Relaxed surfaces of LiCuO2 (C2/c)

Miller indices refer to the conventional cell with roughly a = 20.1 Å, b = 7.7 Å, c = 6.2 Å, beta = 115.6°. A slab's termination, or an adsorbate's site, needn't be the most stable one. Unless it was free, the lattice is the bulk crystal's, which may come from another functional.

A (31-1) slab (36 Cu, 36 Li and 72 O atoms), relaxed in r2SCAN+U with the first 48 atoms held:
144
Lattice="9.9342 0 0 -1.7907 9.8634 0 0 0 27.0518" pbc="T T F"
O 7.699 8.742 11.53
Li 3.128 2.036 11.59
Li 8.095 2.036 11.59
Li 2.233 6.968 11.59
Cu 7.2 6.968 11.59
O 6.701 5.194 11.65
O 1.414 5.156 12.119
Cu 0.736 3.427 12.188
Li 5.581 3.521 12.174
O 6.831 0.351 12.251
Li -0.423 8.219 12.41
Li 4.502 8.232 12.378
O 2.142 0.262 12.457
O 0.068 1.739 12.483
O 8.705 6.361 12.452
O 3.909 6.306 12.579
Cu 3.011 4.733 12.935
Cu 7.96 4.739 12.922
O 4.44 1.297 13.092
Li 6.759 9.479 13.17
O 2.199 3.137 13.253
O 7.222 3.119 13.295
Cu 1.866 9.51 13.302
O 1.272 7.753 13.434
Cu 1.158 1.071 13.82
Cu 6.125 1.071 13.82
O 4.589 4.275 13.775
Li 0.263 6.003 13.82
Cu 5.23 6.003 13.82
O 5.87 7.731 13.865
O -0.747 4.253 14.207
Cu 8.594 2.496 14.339
O 3.237 8.887 14.346
O 8.261 8.869 14.387
O 7.81 0.846 14.549
Li 3.7 2.527 14.471
Cu 2.499 7.267 14.719
Cu 7.449 7.273 14.706
O 6.551 5.7 15.062
O 2.248 0.403 15.157
O 0.174 1.881 15.183
Li 0.948 3.787 15.231
O 1.754 5.645 15.188
Li 5.957 3.774 15.263
O 5.419 1.792 15.39
O -0.889 6.85 15.522
Li 4.878 8.485 15.466
Cu -0.211 8.579 15.453
O 0.744 7.033 7.027
O 3.309 0.626 7.069
Cu 1.202 8.806 7.058
Li 7.095 3.478 7.302
Li 2.205 3.424 7.372
O 5.492 7.092 7.64
Li 6.025 8.81 7.564
Li -0.186 5.579 7.807
O 0.898 2.158 7.865
O 6.1 2.095 8.031
O 4.129 3.76 8.018
O 2.71 8.321 7.963
Li 4.951 0.513 8.064
Cu 4.79 5.464 8.078
O 6.591 4.975 8.189
Cu 2.086 6.61 8.165
O 7.83 8.383 8.186
Li 0.271 0.451 8.327
Cu 7.144 6.675 8.269
O 1.442 4.915 8.442
O 8.453 3.122 8.567
Li 2.502 1.384 8.681
Cu 7.603 1.536 8.885
O 5.184 9.665 8.992
O 8.658 6.203 9.197
Cu 0.198 2.959 9.332
Cu 5.13 2.987 9.346
O 3.444 6.093 9.311
Cu -0.703 7.945 9.332
Li 4.15 8.015 9.397
O -0.111 9.661 9.501
Cu 2.67 4.411 9.747
O 4.073 0.91 9.919
O 8.999 0.905 9.882
Li 7.751 4.457 9.905
O 1.87 2.812 10.102
Cu 1.492 9.166 10.242
Cu 6.44 9.164 10.267
O 0.635 7.559 10.536
O 6.194 2.321 10.699
O 4.163 3.866 10.685
O 5.691 7.543 10.723
O -0.551 3.74 10.899
Li -0.08 5.72 10.918
Cu 5.524 0.628 11.003
Li 4.861 5.759 10.954
O 3.095 8.722 11.018
Li 0.682 0.529 11.084
Li 8.323 4.952 15.811
O 3.74 6.839 16.048
Li 4.147 0.077 16.09
Li 9.112 0.119 16.084
O 2.719 3.314 16.119
Cu 3.243 5.067 16.092
O 7.49 3.182 16.407
Cu 6.713 1.51 16.644
Li 1.631 1.631 16.642
O 1.132 8.297 16.66
Li 5.63 6.236 16.774
O 4.764 4.487 16.926
O 4.209 9.708 16.912
Li 0.506 6.421 16.969
O 6.247 8.171 16.993
O -0.229 4.515 17.343
Cu 4.002 2.864 17.39
O -1.334 9.222 17.422
Cu 8.941 2.815 17.488
O 8.185 1.186 17.731
O 3.237 1.258 17.769
Li 2.841 7.552 17.798
Cu 7.764 7.674 17.918
Cu 0.361 9.109 18.178
O 0.607 2.344 18.268
Cu 5.249 9.074 18.29
Cu 1.209 4.081 18.438
O 5.324 2.296 18.521
O 6.918 6.107 18.523
O 1.751 5.824 18.639
O -0.662 6.909 18.614
Cu 4.628 0.618 18.797
Li 5.991 4.119 18.752
Cu 8.539 5.241 18.762
Li 9.786 0.474 18.899
O 1.986 8.863 18.99
O 7.838 3.701 19.263
Li 2.145 1.755 19.426
Li 7.054 1.916 19.376
O 2.636 3.642 19.424
Cu 3.308 5.353 19.496
O 6.16 0.135 19.589
O 3.805 7.077 19.592
O 6.256 8.387 19.605
Cu 5.588 6.711 19.71
Li 1.033 7.323 19.748
O -0.275 9.849 19.666
O 4.987 5.057 20.078

A (310) slab (36 Cu, 36 Li and 72 O atoms), relaxed in r2SCAN+U with the first 60 atoms held:
144
Lattice="6.2566 0 0 1.9151 14.6939 0 0 0 28.397" pbc="T T F"
O 2.655 5.365 11.737
O 3.592 7.624 11.723
O 4.897 10.354 11.741
O 5.948 12.571 11.711
O 5.427 0.618 11.776
O 3.614 2.625 11.82
O 2.819 12.715 11.824
O 6.72 7.817 11.874
O 2.389 0.268 11.993
O 0.485 2.85 11.995
O 5.873 5.24 12.129
O 2.062 10.089 12.079
Cu 2.461 1.802 12.993
Cu 0.958 4.308 13.031
Li 4.086 4.308 13.031
Cu 2.582 6.706 12.985
Li 3.786 9.206 12.986
Cu 7.013 9.21 13.045
Cu 1.915 11.655 13.031
Cu 5.043 11.655 13.031
Cu 3.073 14.1 13.018
Cu 5.589 1.91 13.077
Cu 5.711 6.814 13.069
Li 6.301 14.103 13.076
O 2.299 3.376 13.933
O 1.769 13.22 13.983
O 1.43 5.766 14.067
O 5.783 8.348 14.07
O 1.451 0.798 14.188
O 4.558 5.99 14.242
O 7.267 10.595 14.238
O 4.58 0.992 14.339
O 5.517 3.25 14.325
O 2.744 7.997 14.286
O 5.19 12.956 14.321
O 4.139 10.738 14.351
Li 2.544 9.804 15.305
Li 0 0 15.408
Li 3.128 0 15.408
Li 1.258 2.406 15.419
Cu 4.287 2.463 15.408
Li 2.499 4.8 15.44
Li 0.958 7.347 15.408
Cu 4.086 7.347 15.408
Li 5.672 9.894 15.376
Cu 3.885 12.231 15.407
Li 6.914 12.288 15.397
Li 5.628 4.89 15.511
O 2.982 1.738 16.495
O 4.033 3.956 16.465
O 5.427 6.696 16.53
O 2.655 11.444 16.491
O 3.592 13.702 16.477
O 0.904 4.099 16.577
O 3.614 8.704 16.573
O 6.72 13.896 16.628
O 2.389 6.346 16.746
O 6.742 8.928 16.749
O 6.403 1.474 16.833
O 5.873 11.318 16.883
O 3.153 6.388 7.073
O 1.052 1.324 7.446
O 2.314 3.798 7.402
O 4.463 8.754 7.468
O 2.863 11.166 7.49
O 7.818 13.663 7.483
Cu 1.922 5.444 8.074
Cu 2.97 7.939 8.107
Cu 5.75 0.62 8.237
Cu 0.915 2.996 8.233
Cu 4.55 5.991 8.289
Cu 4.477 10.405 8.252
Cu 2.949 12.831 8.335
Cu 2.471 0.625 8.42
Li 6.08 8.069 8.434
Li 6.203 13 8.391
Li 3.868 3.203 8.451
Cu 1.514 10.47 8.547
O 1.499 7.085 8.781
O 5.652 2.299 8.996
O 4.456 12.062 9.083
O 4.186 0.086 9.162
O 6.064 9.854 9.221
O 0.899 4.501 9.273
O 2.737 9.263 9.325
O 3.11 14.209 9.499
O 2.757 2.116 9.619
O 7.276 12.048 9.563
O 4.137 4.657 9.668
O 5.288 6.926 9.751
Li 2.532 3.817 10.542
Li 5.707 3.81 10.486
Li 6.888 6.138 10.492
Cu 4.064 1.334 10.627
Cu 6.091 11.163 10.577
Li 0.972 1.244 10.745
Cu 3.959 6.131 10.722
Li 4.408 13.416 10.718
Li 7.713 13.558 10.722
Li 2.046 8.422 10.835
Li 5.19 8.539 10.843
Li 3.219 10.949 10.76
Li 1.828 0.588 17.697
Cu 1.131 5.495 17.739
Cu 2.463 7.891 17.727
Li 4.108 10.408 17.667
Cu 2.557 12.79 17.746
Cu 5.093 0.602 17.795
Cu 6.253 3.03 17.781
Cu 3.126 3.051 17.811
Li 4.384 5.514 17.792
Cu 7.204 10.388 17.788
Cu 5.675 12.874 17.811
Cu 5.659 7.951 17.909
O 2.331 9.481 18.62
O 6.072 4.614 18.698
O 5.797 14.429 18.802
O 1.472 6.847 18.944
O 7.694 11.83 18.856
O 4.49 12.016 18.975
O 5.373 1.97 19.051
O 2.189 2.136 19.124
O 2.67 14.052 19.082
O 3.304 4.339 19.209
O 4.683 6.967 19.171
O 5.8 9.168 19.31
Li 2.87 10.928 19.828
Li 4.999 3.636 19.929
Li 3.029 6.232 19.923
Li 0.688 1.082 19.982
Li 6.236 6.12 19.961
Li 7.12 13.362 19.979
Li 3.416 1.04 20.133
Cu 1.827 3.666 20.084
Li 1.392 8.585 20.085
Cu 4.149 13.472 20.11
Cu 4.29 8.511 20.187
Li 5.385 11.151 20.579
O 2.861 7.781 20.959
O 3.967 10.04 21
O 5.596 12.977 21.045
O 2.014 0.261 21.069
O 6.636 3.591 21.228
O 1.005 4.832 21.248

A (33-1) slab (60 Cu, 60 Li and 120 O atoms), relaxed in r2SCAN+U with the first 106 atoms held:
240
Lattice="10.7552 0 0 -0.4104 17.4595 0 0 0 27.838" pbc="T T F"
O 4.961 3.905 11.401
Cu 3.534 14.034 11.394
Li 9.155 5.267 11.539
O 2.821 15.729 11.459
O 8.068 16.141 11.548
Li 3.838 5.622 11.559
Li 8.991 14.34 11.608
O 2.817 7.361 11.746
O 10.005 12.553 11.725
O 8.646 7.871 11.776
Cu 7.874 0.4 11.852
Cu 2.283 9.124 11.873
Cu 7.88 9.531 11.975
O 1.67 10.831 12.01
O 6.995 11.165 11.978
Li 2.579 0.781 12.058
O 7.227 2.085 12.076
O 2.159 2.81 12.242
Cu 1.142 4.345 12.328
Cu 6.519 4.345 12.328
Cu 0.936 13.074 12.328
Li 6.314 13.074 12.328
O 0.124 5.88 12.414
O 5.811 6.605 12.58
Li 10.459 7.909 12.598
O 0.202 15.318 12.646
O 5.633 14.984 12.678
Cu 4.748 16.618 12.681
Cu 5.164 8.29 12.804
Cu 10.345 17.025 12.783
O 4.392 0.819 12.88
O 10.221 1.328 12.91
O 2.623 13.596 12.932
Li 3.637 11.809 13.048
Li 9.2 3.067 13.097
Li 3.883 3.422 13.117
O 4.56 10.007 13.108
O 9.807 10.42 13.197
O 8.078 4.784 13.255
Cu 9.094 12.114 13.262
O 1.452 8.536 13.413
O 8.17 13.723 13.364
Cu 2.404 6.96 13.492
Li 7.782 6.96 13.492
Li 2.199 15.689 13.492
Li 7.577 15.689 13.492
O 7.394 0.196 13.619
O 3.357 5.383 13.57
Cu 6.47 1.805 13.721
O 7.486 9.135 13.728
O 5.757 3.499 13.786
Li 1.172 2.11 13.936
O 0.249 3.912 13.875
Li 0.925 10.497 13.866
Li 6.364 10.852 13.886
O 2.186 0.323 14.052
O 5.343 12.591 14.074
O 0.417 13.1 14.103
Cu 10.4 5.629 14.18
Cu 4.809 14.354 14.2
Cu 10.406 14.761 14.302
O 4.196 16.061 14.338
O 9.52 16.395 14.305
Li 5.105 6.01 14.385
O 9.753 7.314 14.403
O 4.685 8.039 14.569
Cu 3.872 0.845 14.655
Li 9.25 0.845 14.655
Cu 3.667 9.574 14.655
Cu 9.045 9.574 14.655
O 2.649 11.109 14.742
O 8.337 11.834 14.908
Li 2.23 13.138 14.925
O 8.569 2.754 15.005
O 3.138 3.088 14.973
Cu 7.684 4.388 15.008
Cu 2.525 4.795 15.11
Cu 7.69 13.519 15.131
O 6.917 6.048 15.207
O 1.991 6.558 15.237
O 5.559 1.366 15.259
Li 0.97 8.297 15.424
Li 6.409 8.652 15.445
O 7.085 15.237 15.435
Li 6.162 17.039 15.375
O 1.577 15.65 15.525
O -0.152 10.014 15.582
Cu 0.864 17.344 15.59
O 0.35 1.494 15.691
O 3.977 13.766 15.74
Li 5.135 3.46 15.819
Li 10.513 3.46 15.819
Cu 4.93 12.189 15.819
Li 10.307 12.189 15.819
O 9.92 5.425 15.947
O 5.882 10.613 15.897
Cu 8.995 7.034 16.048
O 8.282 8.729 16.113
O 10.012 14.364 16.056
O 2.775 9.142 16.203
Li 3.451 15.727 16.193
Li 8.889 16.082 16.214
Li 3.698 7.34 16.263
O 8.279 0.361 16.401
O 3.353 0.871 16.431
O 4.711 5.553 16.379
O 5.239 2.11 7.232
Cu 6.767 2.702 7.881
O 0.786 4.747 8.131
O 6.171 5.039 8.13
O 0.896 14.073 8.113
Cu -0.117 6.279 8.225
O 8.42 3.099 8.311
O 9.846 7.811 8.295
Cu 5.629 6.739 8.4
O 4.982 8.366 8.404
Li 9.614 1.513 8.493
Cu 0.274 15.636 8.466
O 4.331 17.422 8.542
Cu 4.156 1.661 8.607
Li 4.139 10.098 8.612
O 9.975 17.163 8.558
Li 2.637 4.994 8.713
Li 2.61 13.765 8.748
O 3.427 3.333 8.831
Li 7.962 5.114 8.913
O 3.331 11.929 8.903
O 8.731 12.445 9.019
O 7.088 15.59 8.971
Cu 7.96 14.06 9.089
O 1.837 16.427 9.095
Li 6.18 17.25 9.142
Li 6.595 9.215 9.191
O 5.71 10.947 9.326
Li 1.465 0.621 9.355
O 7.463 7.352 9.389
Li -0.152 13.025 9.381
O 0.439 2.21 9.476
Cu 10.593 3.927 9.517
O 4.341 5.973 9.527
Cu 4.981 12.586 9.492
O 6.214 2.771 9.596
Cu 5.344 4.382 9.633
O 9.782 5.542 9.618
O 9.586 14.906 9.582
O 4.275 14.298 9.737
Cu 3.529 16.563 9.946
Cu 8.83 16.578 9.872
Cu 9.235 7.934 10.007
O 8.342 0.704 10.079
Li 4.073 8 10.101
O 6.645 13.242 10.148
O 3.281 1.375 10.215
Li 8.034 2.687 10.266
Cu 7.675 11.682 10.305
O 3.211 9.75 10.419
O 8.516 10.081 10.354
Cu 2.445 11.42 10.441
Cu 2.701 3.08 10.485
O 1.484 12.977 10.55
Li 5.972 15.19 10.558
O 0.109 8.365 10.704
O 2.058 4.817 10.798
O 7.298 5.202 10.887
Li 1.123 6.698 10.904
Li 1.069 15.786 10.885
O 5.098 16.997 10.897
Cu 6.638 6.913 10.97
O 9.733 3.334 11.066
O 5.713 8.515 11.081
Li 5.266 1.687 11.153
Cu 10.673 1.756 11.178
Li 10.416 10.35 11.224
Li 5.129 10.522 11.192
O 0.847 0.166 11.274
O 4.469 12.477 11.528
Cu 7.719 2.111 16.518
Cu 2.196 10.867 16.503
Cu 2.564 2.542 16.635
O 7.053 3.797 16.638
Li 7.815 11.297 16.628
O 1.769 4.219 16.68
O 1.789 12.61 16.839
Li 0.842 6.02 16.873
O 7.228 13.242 16.948
Cu 6.386 6.05 16.968
Cu 0.84 14.787 16.99
Cu 6.231 14.824 17.025
O 5.189 16.342 17.092
Li 5.165 0.914 17.264
O 0.424 7.993 17.343
O 0.162 17.079 17.3
Cu 10.229 9.632 17.388
Cu 10.658 1.304 17.483
Cu 5.127 10.07 17.487
O 8.101 6.537 17.615
O 6.083 8.553 17.594
O 4.484 11.782 17.638
Li 3.376 13.659 17.642
O 10.031 3.021 17.731
O 9.555 11.319 17.672
Li 8.911 14.056 17.718
Li 9.155 4.798 17.772
O 2.366 15.254 17.871
Li 2.141 17.176 17.904
Li 7.899 8.456 18.013
O 6.902 1.512 18.079
Cu 3.873 5.128 18.109
Li 2.227 8.585 18.091
Cu 0.501 12.131 18.134
Cu 7.363 17.358 18.094
O 4.449 3.405 18.179
O 1.542 10.593 18.211
O 8.245 15.846 18.21
O 1.971 2.193 18.354
Li 0.863 3.977 18.356
O 3.198 6.802 18.438
Li 5.982 12.723 18.359
O -0.01 13.825 18.371
Li 6.413 3.341 18.505
O 5.287 14.366 18.536
Cu 4.811 7.681 18.627
O 0.004 5.608 18.701
O 5.772 6.135 18.715
Cu 10.276 7.272 18.738
Cu 4.598 16.024 18.825
Li 9.829 16.552 18.828
O 4.203 0.203 18.921
O 4.12 9.352 18.853
Li 3.222 10.975 18.94
O 9.55 8.9 18.951
Cu 9.021 2.53 19.221
O 10.132 1.019 19.263
Cu 3.518 2.448 19.408
O 7.998 3.94 19.418
Li 7.508 5.693 19.359
Li 1.109 1.506 19.958
O 4.189 15.939 20.59
Cu 3.737 0.023 20.666
O 2.797 1.536 20.831

A (110) slab (48 Cu, 48 Li and 96 O atoms), relaxed in r2SCAN+U with the first 76 atoms held:
192
Lattice="10.0246 0 0 -2.3906 12.2827 0 0 0 28.337" pbc="T T F"
O -0.171 0.888 11.621
O -1.367 7.029 11.621
O 5.065 1.831 11.744
O 3.87 7.972 11.744
O -0.699 3.972 11.789
O 4.081 4.735 11.764
O -1.894 10.114 11.789
O 2.885 10.876 11.764
Li 7.765 5.293 12.172
Cu 2.619 5.704 12.245
Li 6.57 11.435 12.172
Cu 1.423 11.845 12.245
Li 8.407 2.231 12.278
Li 3.211 2.531 12.298
Li 7.212 8.373 12.278
Li 2.016 8.672 12.298
O 2.351 0.607 12.665
O 1.156 6.748 12.665
O 1.422 3.314 12.834
O 6.423 3.943 12.752
O 0.226 9.456 12.834
O 5.227 10.084 12.752
O 7.13 0.893 13.014
O 5.935 7.035 13.014
Cu 0.034 4.374 13.435
Cu 4.938 4.828 13.381
Cu -1.161 10.515 13.435
Cu 3.743 10.969 13.381
Li 0.667 1.411 13.453
Cu 5.589 1.768 13.507
Li -0.528 7.553 13.453
Cu 4.393 7.909 13.507
O 3.316 5.541 13.942
O 2.121 11.682 13.942
O 8.634 5.35 14.003
O 7.438 11.491 14.003
O 4.009 2.489 14.168
O 2.813 8.63 14.168
O 8.954 2.134 14.286
O 7.759 8.275 14.286
Li 2.97 0.578 14.625
Cu 7.982 0.578 14.625
Li 2.372 3.649 14.625
Li 7.384 3.649 14.625
Li 1.775 6.719 14.625
Cu 6.787 6.719 14.625
Li 1.177 9.79 14.625
Li 6.189 9.79 14.625
O 5.814 5.163 14.964
O 4.619 11.305 14.964
O 0.736 4.809 15.082
O -0.46 10.95 15.082
O 6.135 1.948 15.247
O 4.94 8.089 15.247
O 1.428 1.757 15.308
O 0.233 7.898 15.308
Cu -0.844 5.53 15.743
Cu -2.04 11.671 15.743
Cu 4.71 2.924 15.815
Li 4.077 5.886 15.797
Cu 3.515 9.065 15.815
Li 2.882 12.028 15.797
Cu -0.194 2.469 15.869
Cu -1.389 8.611 15.869
O 8.834 0.263 16.237
O 7.639 6.404 16.237
O 3.323 3.983 16.416
O 2.127 10.124 16.416
O 8.346 3.355 16.498
O 7.151 9.496 16.498
O 3.589 0.549 16.585
O 2.393 6.69 16.585
Li 1.534 4.767 16.952
Li 6.362 5.066 16.972
Li 0.338 10.908 16.952
Li 5.166 11.207 16.972
O 0.684 1.836 7.229
O 5.688 1.583 7.317
O 4.513 7.712 7.302
Li 9.91 0.107 7.55
Li 4.108 2.794 7.659
Li 9.132 2.803 7.68
Li 2.974 9.051 7.729
Cu 4.779 0.079 7.814
Li 8.485 5.895 7.765
Cu 3.615 6.198 7.813
Li 7.793 9.137 7.871
O 2.91 4.576 7.958
O 6.692 10.598 7.969
O 1.671 10.725 7.959
O 7.782 4.218 8.053
O 8.272 0.979 8.24
O 3.148 1.195 8.212
O 7.232 7.29 8.183
O 1.975 7.414 8.183
Cu 1.662 2.239 8.646
Cu 5.203 11.293 8.63
Cu 6.298 4.95 8.689
Cu 5.555 8.036 8.749
Li 0.087 11.589 8.692
Cu 6.718 1.914 8.767
Li 1.282 5.209 8.768
Cu 0.528 8.257 8.82
O 3.581 11.911 9.15
O 4.773 5.784 9.181
O 0.321 3.399 9.296
O -0.439 6.457 9.299
O -0.864 9.401 9.285
O 5.302 2.888 9.411
O 4.158 9.008 9.395
O -1.788 12.229 9.509
Li 3.504 4.345 9.837
Li 2.246 10.584 9.842
Cu 9.132 0.979 9.916
Li 8.486 3.886 9.936
Cu 7.97 7.214 9.888
Li 7.434 10.449 9.882
Li 3.916 1.456 10.016
Li 2.81 7.625 10.03
O 2.441 2.704 10.331
O 7.695 2.016 10.359
O 6.458 8.07 10.376
O 1.327 8.938 10.43
O 6.77 4.857 10.485
O 1.953 5.86 10.541
O 5.585 10.989 10.466
O 0.747 11.95 10.55
Cu 1.486 0.299 11.078
Li 6.474 0.277 11.101
Cu 0.887 3.353 11.056
Cu 5.88 3.361 11.095
Cu 0.306 6.481 11.052
Li 5.293 6.457 11.111
Cu -0.297 9.51 11.067
Cu 4.712 9.502 11.082
Cu 2.118 1.576 17.012
Cu 0.936 7.725 17.017
Li 5.76 8.165 17.068
Li 7.049 2.015 17.177
O 4.22 9.448 17.448
O 0.654 2.558 17.503
O 5.45 3.282 17.478
O -0.302 5.542 17.466
O -0.54 8.671 17.495
O -1.497 11.544 17.524
O 6.119 0.227 17.68
O 4.894 6.341 17.69
Li 8.28 7.122 17.95
Li 9.539 0.47 18.121
Cu 4.454 0.785 18.209
Cu 3.851 3.839 18.195
Cu 8.876 4.079 18.186
Cu 3.277 7.069 18.168
Cu 2.625 10.029 18.195
Cu 7.678 9.984 18.165
O 6.878 8.427 18.633
O 2.778 1.429 18.729
O 1.628 7.673 18.735
O 5.842 11.316 18.694
O 2.283 4.462 18.938
O 1.016 10.603 18.911
O 7.996 2.683 18.973
O 6.9 5.25 19.04
Li 1.305 2.748 19.261
Li 6.216 3.498 19.368
Cu 5.672 6.546 19.355
Li 0.062 8.972 19.357
Cu 4.439 12.175 19.383
Li 5.107 9.423 19.468
Li -0.517 12.039 19.52
O 4.219 7.563 19.669
O -0.632 4.811 19.804
Li 0.699 6.228 19.815
O 5.284 0.799 19.907
O 3.209 10.117 19.938
O 4.364 3.686 19.978
O -1.676 10.222 19.959
O 0.035 0.675 20.129
Cu 8.102 5.972 20.246
Cu 8.424 1.533 20.259
Cu 3.159 4.992 20.446
Cu 1.924 11.35 20.413
Li 3.782 1.798 20.548
O -0.903 7.518 20.468
Li 2.697 7.973 20.63
Cu 6.958 11.296 20.635
Cu 7.613 8.58 20.669
O 6.686 6.914 20.918
O 3.045 0.06 21.036
O 5.394 12.278 21.045
O 2.114 6.173 21.097
O 6.274 9.697 21.132

A (210) slab (48 Cu, 48 Li and 96 O atoms), relaxed in r2SCAN+U with the first 80 atoms held:
192
Lattice="6.2566 0 0 -2.4263 23.7892 0 0 0 27.5418" pbc="T T F"
Cu 4.376 16.646 11.348
Li 2.499 4.696 11.409
O 1.011 10.615 11.389
Li 5.628 4.771 11.496
O 4.139 10.733 11.528
Cu 1.248 16.734 11.452
O 2.379 22.763 11.454
O 1.769 13.238 11.663
O 2.982 1.486 11.83
Li 0.958 7.199 11.886
Cu 4.086 7.199 11.886
O -1.067 12.912 11.942
Li -0.256 19.093 11.886
Cu 2.873 19.093 11.886
O 0.147 1.159 12.109
O 4.033 3.665 12.244
Li 2.544 9.626 12.276
O 3.367 15.424 12.318
Cu -1.759 21.453 12.32
O 0.904 3.783 12.383
Li -0.584 9.701 12.363
Cu 1.369 21.541 12.424
O 0.238 15.583 12.505
O 4.214 18 12.583
Li 1.871 0.113 12.821
Cu 5.098 0.104 12.879
O 5.427 6.337 12.855
Li 0.657 12.043 12.863
Cu 3.885 11.984 12.861
O 1.176 17.799 12.942
O 2.389 5.951 12.997
O 3.345 20.315 13.192
O 3.614 8.295 13.299
Cu 0 2.503 13.354
Cu 3.128 2.503 13.354
Li -1.213 14.398 13.354
Li 1.915 14.398 13.354
O 0.217 20.5 13.409
O 0.485 8.48 13.516
O 1.442 22.844 13.711
Cu 1.158 4.901 13.829
O 2.655 10.997 13.766
Cu -0.055 16.811 13.847
Li 3.173 16.752 13.846
Li 4.386 4.893 13.887
O -1.597 22.458 13.853
O -0.384 10.795 14.125
O 3.592 13.212 14.203
O 5.352 1.223 14.325
Cu 2.461 7.254 14.284
Li -1.842 19.094 14.345
Cu -0.667 7.343 14.388
O 0.464 13.372 14.39
Li 1.286 19.169 14.433
O 2.224 1.341 14.464
O -0.147 3.847 14.599
Cu 0.958 9.702 14.822
Li 4.086 9.702 14.822
O -1.36 15.884 14.766
Cu -0.256 21.596 14.822
Li 2.873 21.596 14.822
O 3.275 3.52 14.878
O 2.062 15.557 15.045
Li 0.629 0.235 15.212
O -0.309 18.062 15.18
Li 3.757 0.31 15.3
O 1.451 6.032 15.254
Cu 2.582 12.061 15.256
O 2.819 18.18 15.319
O 4.58 6.191 15.441
Cu -0.546 12.15 15.36
O 2.299 8.608 15.519
Cu 1.97 2.593 15.798
Li 4.999 2.651 15.799
Cu 0.757 14.502 15.815
Li 3.786 14.51 15.757
O 1.086 20.735 15.791
O -0.74 8.407 15.878
O -1.953 20.348 15.934
O 1.43 10.923 16.129
O 1.449 12.382 7.283
O -0.133 15.324 7.723
O 0.865 2.986 7.952
Li 3.116 11.645 8.059
Cu 0.219 11.574 8.184
O 4.501 17.186 8.171
O -0.344 5.563 8.314
Li 1.248 14.038 8.309
Li 4.764 14.273 8.499
Cu 5.82 2.001 8.823
Cu 2.279 2.06 8.753
O 1.064 7.921 8.821
O -0.124 20.068 8.76
O 4.944 10.808 8.904
Li -1.542 18.888 8.939
O 0.968 0.703 8.985
Cu 1.037 4.557 8.974
Li 4.328 4.67 8.986
Cu -0.305 16.52 9.005
O 1.91 10.587 9.098
Li 2.952 16.552 9.14
O 1.035 22.06 9.215
O -0.29 13.026 9.293
O 4.021 1.362 9.38
O 2.636 3.776 9.45
O 2.851 13.163 9.445
Cu -0.454 6.98 9.457
Cu 2.501 6.988 9.589
Li 1.027 18.991 9.719
O 1.157 15.744 9.88
Cu -0.421 21.345 9.943
O 5.356 3.459 9.973
Cu 0.899 9.367 9.994
Li 4.174 9.453 10.072
O 4.29 15.315 10.075
Li 2.553 21.306 10.066
O 4.231 6.254 10.218
O 1.243 5.694 10.364
Cu 1.906 11.902 10.416
Cu 5.034 11.897 10.401
O -0.671 17.714 10.381
Li 0.904 23.59 10.37
Li -2.136 23.634 10.549
O 2.382 17.884 10.551
O -0.416 8.343 10.733
O -1.902 20.533 10.705
Cu 4.149 2.474 10.853
Li 0.133 14.269 10.942
Cu 3.087 14.269 10.906
O 2.898 8.26 10.958
Li 1.285 2.307 11.145
O 1.507 20.149 11.237
O -0.707 22.617 11.298
Li -0.128 5.233 16.141
Li 3.042 5.083 16.175
O -0.677 22.677 16.243
O 4.53 11.149 16.307
Cu -1.202 16.911 16.322
Cu 1.905 16.907 16.281
O 2.336 22.846 16.516
O 0.762 1.534 16.612
Cu 4.165 7.521 16.679
O -0.42 13.417 16.715
Cu 3.018 19.347 16.721
O 2.739 13.101 16.757
Li 0.034 19.299 16.829
O 3.647 1.254 17.141
Li 1.393 7.43 17.212
Li -0.883 9.824 17.158
Cu -1.908 21.732 17.196
O 0.984 15.619 17.256
O 2.096 3.542 17.443
O 5.368 4.097 17.392
O 4.067 15.819 17.421
O 1.683 18.323 17.443
Cu 1.366 21.578 17.432
Li 1.871 0.283 17.531
Li 1.073 12.337 17.553
Li 2.199 9.954 17.725
Cu 5.129 0.321 17.756
O 3.834 8.933 17.793
Cu 4.044 12.226 17.751
O 3.093 6.611 17.869
O -1.003 17.924 17.869
Cu 0.387 2.794 18.035
O 3.189 20.605 18.095
Cu 3.659 2.714 18.247
Li -1.159 14.468 18.229
Li 2.539 14.826 18.32
O -2.105 23.168 18.345
O 0.372 20.537 18.45
O 0.465 6.022 18.526
Li 0.737 17.066 18.583
Li 2.186 5.142 18.748
Cu 3.759 17.179 18.706
O 5.272 1.843 18.846
Cu 5.119 5.111 18.85
O 1.139 8.664 18.973
O 1.382 11.218 18.989
O 3.646 13.411 19.027
Li -1.337 19.666 18.992
Cu 3.933 7.747 19.14
O 4.835 11.245 19.122
Li 1.986 19.493 19.192
O 3.709 4.125 19.373
Cu 0.021 10.129 19.364
O 2.335 16.403 19.429
Cu -0.024 7.426 19.601
O 3.561 18.568 19.788
Li 3.025 11.839 19.922
O 4.792 6.389 20.143
O 5.14 8.817 20.122
